Relaxed structures: Pnnm CaCl2(010) on F-43m GaAs(100)

4 cells of CaCl2(010) on 6 of GaAs(100), with [001] along [01-1]; the film is strained by −3.4% and −3.6% in the plane and +4.2% along its normal. The learned potential PET-MAD placed the film on the substrate, for up to three pairs of terminations. DFT then relaxed up to 6 Å on each side of the interface, with the rest of the substrate held and the rest of the film rigid, and the same atoms of each slab alone.

The interface (48 As, 24 Ca, 48 Cl and 48 Ga atoms), relaxed in r2SCAN+rVV10:
168
Lattice="0 7.9899 0 -11.9848 -3.9949 0 0 0 56" pbc="T T F"
Ga -7.989 -0.001 7.334
Ga -3.994 3.994 7.334
Ga 0.001 7.989 7.334
As -7.993 -2.287 7.428
As -3.998 1.708 7.428
As -7.996 2.286 7.429
As -0.006 2.286 7.429
As -0.003 5.703 7.428
As -4.001 6.281 7.429
Ga -9.991 -2 8.936
Ga -5.997 -1.999 8.935
Ga -9.992 1.996 8.935
Ga -5.996 1.995 8.936
Ga -2.002 1.996 8.935
Ga -2.001 5.99 8.936
As -9.986 -0.004 10.382
As -5.995 -0.003 10.384
As -1.996 -0.004 10.382
As -9.99 3.992 10.384
As -5.991 3.991 10.382
As -2 3.992 10.384
Ga -7.99 0 11.791
Ga -3.995 0 11.791
Ga 0 0 11.791
Ga -7.99 3.995 11.791
Ga -3.995 3.995 11.791
Ga 0 3.995 11.791
As -7.99 -1.998 13.204
As -7.99 1.998 13.204
As -3.995 1.998 13.204
As 0 1.998 13.204
As -3.995 5.992 13.204
As 0 5.992 13.204
Ga -9.987 -1.998 14.616
Ga -5.992 -1.997 14.616
Ga -9.987 1.997 14.616
Ga -5.992 1.998 14.616
Ga -1.997 1.998 14.616
Ga -1.997 5.992 14.616
As -9.987 0 16.028
As -5.992 0 16.028
As -1.997 0 16.028
As -9.987 3.995 16.028
As -5.992 3.995 16.028
As -1.997 3.995 16.028
Ga -7.99 0 17.441
Ga -3.995 0 17.441
Ga 0 0 17.441
Ga -7.99 3.995 17.441
Ga -3.995 3.995 17.441
Ga 0 3.995 17.441
As -7.99 -1.998 18.853
As -7.99 1.998 18.853
As -3.995 1.998 18.853
As 0 1.998 18.853
As -3.995 5.992 18.853
As 0 5.992 18.853
Ga -9.987 -1.998 20.266
Ga -5.992 -1.997 20.266
Ga -9.987 1.997 20.266
Ga -5.992 1.998 20.266
Ga -1.997 1.998 20.266
Ga -1.997 5.992 20.266
As -9.987 0 21.678
As -5.992 0 21.678
As -1.997 0 21.678
As -9.987 3.995 21.678
As -5.992 3.995 21.678
As -1.997 3.995 21.678
Ga -11.974 0.001 23.035
Ga -11.981 -3.994 23.066
Ga -7.985 0 23.128
Ga -4.014 0.001 23.091
Ga -7.978 3.995 23.12
Ga -4.011 3.997 23.104
As -11.975 -1.973 24.428
As -11.975 1.975 24.428
As -4.057 1.99 24.509
As -4.056 6.003 24.51
As -7.958 -2.003 24.571
As -7.958 2.003 24.571
Ga -2.002 1.966 25.815
Ga -2.001 6.028 25.815
Ga -10.018 -2.04 25.897
Ga -10.018 2.041 25.897
Ga -5.98 -1.968 26.08
Ga -5.981 1.97 26.08
As -1.557 0.003 27.215
As -2.376 3.998 27.286
As -9.819 0.001 27.379
As -10.333 3.996 27.378
Ga -0.125 3.995 27.385
As -6.114 0.001 27.625
As -5.801 3.996 27.558
Ga -3.762 0.002 27.899
Ga -8.094 3.996 28.084
Cl -3.313 1.692 29.752
Cl -3.312 6.307 29.754
Cl -8.574 -2.201 29.892
Cl -8.572 2.206 29.893
Ca -10.153 0.003 30.436
Ca -4.497 4 30.356
Ca -10.532 3.998 30.555
Ca -4.99 0.005 30.976
Cl -11.956 -1.871 31.422
Cl -11.955 1.878 31.422
Cl -5.946 2.257 31.918
Cl -5.948 5.743 31.917
Cl -2.922 4.001 32.689
Cl -8.981 0.006 32.854
Cl -3.062 0.007 32.936
Cl -9.212 4.001 32.997
Ca -1.542 2.016 33.859
Ca -1.542 5.987 33.859
Ca -7.614 -2.028 33.987
Ca -7.614 2.042 33.987
Cl -6.139 0.007 35.055
Cl -0.146 0.007 35.055
Cl -6.139 4.002 35.055
Cl -0.146 4.002 35.055
Cl -9.133 -1.992 36.179
Cl -9.133 2.003 36.179
Cl -3.141 2.003 36.179
Cl -3.141 5.998 36.179
Ca -10.571 0.007 37.302
Ca -4.578 0.007 37.302
Ca -10.571 4.002 37.302
Ca -4.578 4.002 37.302
Cl -6.02 -1.99 38.422
Cl -6.02 2.005 38.422
Cl -0.028 2.005 38.422
Cl -0.028 6 38.422
Cl -9.018 0.008 39.556
Cl -3.025 0.008 39.556
Cl -9.018 4.003 39.556
Cl -3.025 4.003 39.556
Ca -7.575 -1.989 40.675
Ca -7.575 2.006 40.675
Ca -1.582 2.006 40.675
Ca -1.582 6.001 40.675
Cl -6.139 0.007 41.799
Cl -0.146 0.007 41.799
Cl -6.139 4.002 41.799
Cl -0.146 4.002 41.799
Cl -9.133 -1.992 42.923
Cl -9.133 2.003 42.923
Cl -3.141 2.003 42.923
Cl -3.141 5.998 42.923
Ca -10.575 0.007 44.037
Ca -4.582 0.007 44.037
Ca -10.575 4.002 44.037
Ca -4.582 4.002 44.037
Cl -6.124 -1.992 45.037
Cl -6.124 2.003 45.037
Cl -0.132 2.003 45.037
Cl -0.132 5.998 45.037
Cl -9.182 0 46.382
Cl -3.189 0 46.382
Cl -9.182 3.995 46.382
Cl -3.189 3.995 46.382
Ca -7.538 -1.997 47.339
Ca -7.538 1.998 47.339
Ca -1.546 1.998 47.339
Ca -1.546 5.993 47.339
Cl -6.483 0 48.682
Cl -0.49 0 48.682
Cl -6.483 3.995 48.682
Cl -0.49 3.995 48.682

The strained slab of Pnnm CaCl2(010) alone (24 Ca and 48 Cl atoms), relaxed in r2SCAN+rVV10:
72
Lattice="0 7.9899 0 -11.9848 -3.9949 0 0 0 33.6" pbc="T T F"
Cl -9.484 -1.995 7.106
Cl -9.484 2 7.106
Cl -3.492 2 7.106
Cl -3.492 5.995 7.106
Ca -10.541 0.003 8.449
Ca -4.548 0.003 8.449
Ca -10.541 3.998 8.449
Ca -4.548 3.998 8.449
Cl -6.191 -1.996 9.407
Cl -6.191 1.999 9.407
Cl -0.199 1.999 9.407
Cl -0.199 5.994 9.407
Cl -9.128 0.008 10.753
Cl -3.136 0.008 10.753
Cl -9.128 4.003 10.753
Cl -3.136 4.003 10.753
Ca -7.584 -1.988 11.751
Ca -7.584 2.006 11.751
Ca -1.592 2.006 11.751
Ca -1.592 6.001 11.751
Cl -6.143 0.008 12.867
Cl -0.151 0.008 12.867
Cl -6.143 4.003 12.867
Cl -0.151 4.003 12.867
Cl -9.138 -1.99 13.991
Cl -9.138 2.005 13.991
Cl -3.146 2.005 13.991
Cl -3.146 6 13.991
Ca -10.575 0.009 15.114
Ca -4.583 0.009 15.114
Ca -10.575 4.004 15.114
Ca -4.583 4.004 15.114
Cl -6.025 -1.988 16.234
Cl -6.025 2.007 16.234
Cl -0.033 2.007 16.234
Cl -0.033 6.002 16.234
Cl -9.023 0.01 17.368
Cl -3.03 0.01 17.368
Cl -9.023 4.005 17.368
Cl -3.03 4.005 17.368
Ca -7.58 -1.988 18.487
Ca -7.58 2.007 18.487
Ca -1.587 2.007 18.487
Ca -1.587 6.002 18.487
Cl -6.143 0.008 19.611
Cl -0.151 0.008 19.611
Cl -6.143 4.003 19.611
Cl -0.151 4.003 19.611
Cl -9.138 -1.99 20.735
Cl -9.138 2.005 20.735
Cl -3.146 2.005 20.735
Cl -3.146 6 20.735
Ca -10.579 0.008 21.849
Ca -4.587 0.008 21.849
Ca -10.579 4.003 21.849
Ca -4.587 4.003 21.849
Cl -6.129 -1.99 22.848
Cl -6.129 2.005 22.848
Cl -0.137 2.005 22.848
Cl -0.137 6 22.848
Cl -9.186 0.001 24.194
Cl -3.194 0.001 24.194
Cl -9.186 3.996 24.194
Cl -3.194 3.996 24.194
Ca -7.543 -1.995 25.151
Ca -7.543 2 25.151
Ca -1.551 2 25.151
Ca -1.551 5.994 25.151
Cl -6.488 0.002 26.494
Cl -0.495 0.002 26.494
Cl -6.488 3.997 26.494
Cl -0.495 3.997 26.494

The interface (48 As, 24 Ca, 48 Cl and 48 Ga atoms), relaxed in r2SCAN+rVV10:
168
Lattice="0 7.9899 0 -11.9848 -3.9949 0 0 0 57.6" pbc="T T F"
As -7.987 -2.018 7.126
As -11.982 1.977 7.126
As -3.993 1.977 7.126
Ga -9.488 -2.001 8.912
Ga -6.496 -2.001 8.918
Ga -10.491 1.994 8.918
Ga -5.493 1.994 8.912
Ga -2.501 1.994 8.918
Ga -1.498 5.989 8.912
As -9.986 -0.004 10.239
As -5.993 -0.001 10.238
As -1.997 -0.004 10.239
As -9.988 3.994 10.238
As -5.992 3.991 10.239
As -1.998 3.994 10.238
Ga -7.99 0.022 11.671
Ga -3.996 -0.021 11.67
Ga 0 0.022 11.671
Ga -7.991 3.974 11.67
Ga -3.995 4.017 11.671
Ga -0.001 3.974 11.67
As -7.99 -1.998 13.086
As -7.99 1.998 13.086
As -3.995 1.998 13.086
As 0 1.998 13.086
As -3.995 5.992 13.086
As 0 5.992 13.086
Ga -9.987 -1.998 14.499
Ga -5.992 -1.997 14.499
Ga -9.987 1.997 14.499
Ga -5.992 1.998 14.499
Ga -1.997 1.998 14.499
Ga -1.997 5.992 14.499
As -9.987 0 15.911
As -5.992 0 15.911
As -1.997 0 15.911
As -9.987 3.995 15.911
As -5.992 3.995 15.911
As -1.997 3.995 15.911
Ga -7.99 0 17.323
Ga -3.995 0 17.323
Ga 0 0 17.323
Ga -7.99 3.995 17.323
Ga -3.995 3.995 17.323
Ga 0 3.995 17.323
As -7.99 -1.998 18.736
As -7.99 1.998 18.736
As -3.995 1.998 18.736
As 0 1.998 18.736
As -3.995 5.992 18.736
As 0 5.992 18.736
Ga -9.987 -1.998 20.148
Ga -5.992 -1.997 20.148
Ga -9.987 1.997 20.148
Ga -5.992 1.998 20.148
Ga -1.997 1.998 20.148
Ga -1.997 5.992 20.148
As -9.987 0 21.561
As -5.992 0 21.561
As -1.997 0 21.561
As -9.987 3.995 21.561
As -5.992 3.995 21.561
As -1.997 3.995 21.561
Ga -7.99 0 22.973
Ga -3.995 0 22.973
Ga 0 0 22.973
Ga -7.99 3.995 22.973
Ga -3.995 3.995 22.973
Ga 0 3.995 22.973
As -3.907 2 24.343
As -3.927 5.988 24.311
As -8.044 -2.01 24.359
As -8.058 1.984 24.371
As -11.982 -1.969 24.505
As -11.974 2.018 24.474
Ga -5.964 1.813 25.577
Ga -5.96 5.811 25.574
Ga -9.936 -2.029 25.946
Ga -2.037 6.163 25.855
Ga -9.974 1.959 25.952
Ga -2.039 2.185 25.955
As -5.968 -0.2 26.911
As -5.984 3.799 26.906
As -2.169 0.158 27.377
As -9.84 3.937 27.448
As -2.159 4.307 27.428
As -9.832 -0.043 27.456
Ga -0.003 0.53 28.523
Ga -4.451 0.721 28.604
Ga -0.039 3.645 28.57
Ga -4.512 4.728 28.625
Ga -7.576 -0.24 28.746
Ga -7.591 3.761 28.747
As -6.556 1.729 29.848
As -6.608 5.725 29.863
As -0.768 2.059 30.132
Cl -3.626 -0.277 30.867
Cl -3.644 3.896 30.909
Cl -9.484 3.616 31.205
Cl -9.307 -0.193 31.376
Ca -10.721 -2.258 32.297
Ca -4.808 1.8 32.271
Ca -4.958 5.805 32.361
Ca -10.684 1.713 32.567
Cl -0.306 3.733 33.441
Cl -0.338 7.723 33.368
Cl -6.249 -0.136 33.498
Cl -6.286 3.734 33.459
Cl -3.236 1.768 34.528
Cl -3.262 5.758 34.541
Cl -9.259 -2.244 34.647
Cl -9.315 1.771 34.822
Ca -7.785 -0.248 35.733
Ca -1.792 -0.234 35.682
Ca -7.771 3.771 35.736
Ca -1.803 3.762 35.701
Cl -6.342 1.763 36.831
Cl -0.35 1.763 36.831
Cl -6.342 5.758 36.831
Cl -0.35 5.758 36.831
Cl -9.337 -0.235 37.956
Cl -3.345 -0.235 37.956
Cl -9.337 3.76 37.956
Cl -3.345 3.76 37.956
Ca -10.774 -2.231 39.078
Ca -10.774 1.764 39.078
Ca -4.782 1.764 39.078
Ca -4.782 5.759 39.078
Cl -6.224 -0.233 40.198
Cl -6.224 3.762 40.198
Cl -0.231 3.762 40.198
Cl -0.231 7.757 40.198
Cl -9.221 -2.23 41.332
Cl -9.221 1.765 41.332
Cl -3.229 1.765 41.332
Cl -3.229 5.76 41.332
Ca -7.778 -0.233 42.451
Ca -1.786 -0.233 42.451
Ca -7.778 3.762 42.451
Ca -1.786 3.762 42.451
Cl -6.342 1.763 43.575
Cl -0.35 1.763 43.575
Cl -6.342 5.758 43.575
Cl -0.35 5.758 43.575
Cl -9.337 -0.235 44.699
Cl -3.345 -0.235 44.699
Cl -9.337 3.76 44.699
Cl -3.345 3.76 44.699
Ca -10.778 -2.232 45.813
Ca -10.778 1.763 45.813
Ca -4.786 1.763 45.813
Ca -4.786 5.758 45.813
Cl -6.328 -0.235 46.813
Cl -6.328 3.76 46.813
Cl -0.335 3.76 46.813
Cl -0.335 7.755 46.813
Cl -9.385 -2.239 48.158
Cl -9.385 1.756 48.158
Cl -3.393 1.756 48.158
Cl -3.393 5.751 48.158
Ca -7.742 -0.24 49.115
Ca -1.749 -0.24 49.115
Ca -7.742 3.755 49.115
Ca -1.749 3.755 49.115
Cl -6.686 1.757 50.458
Cl -0.694 1.757 50.458
Cl -6.686 5.752 50.458
Cl -0.694 5.752 50.458
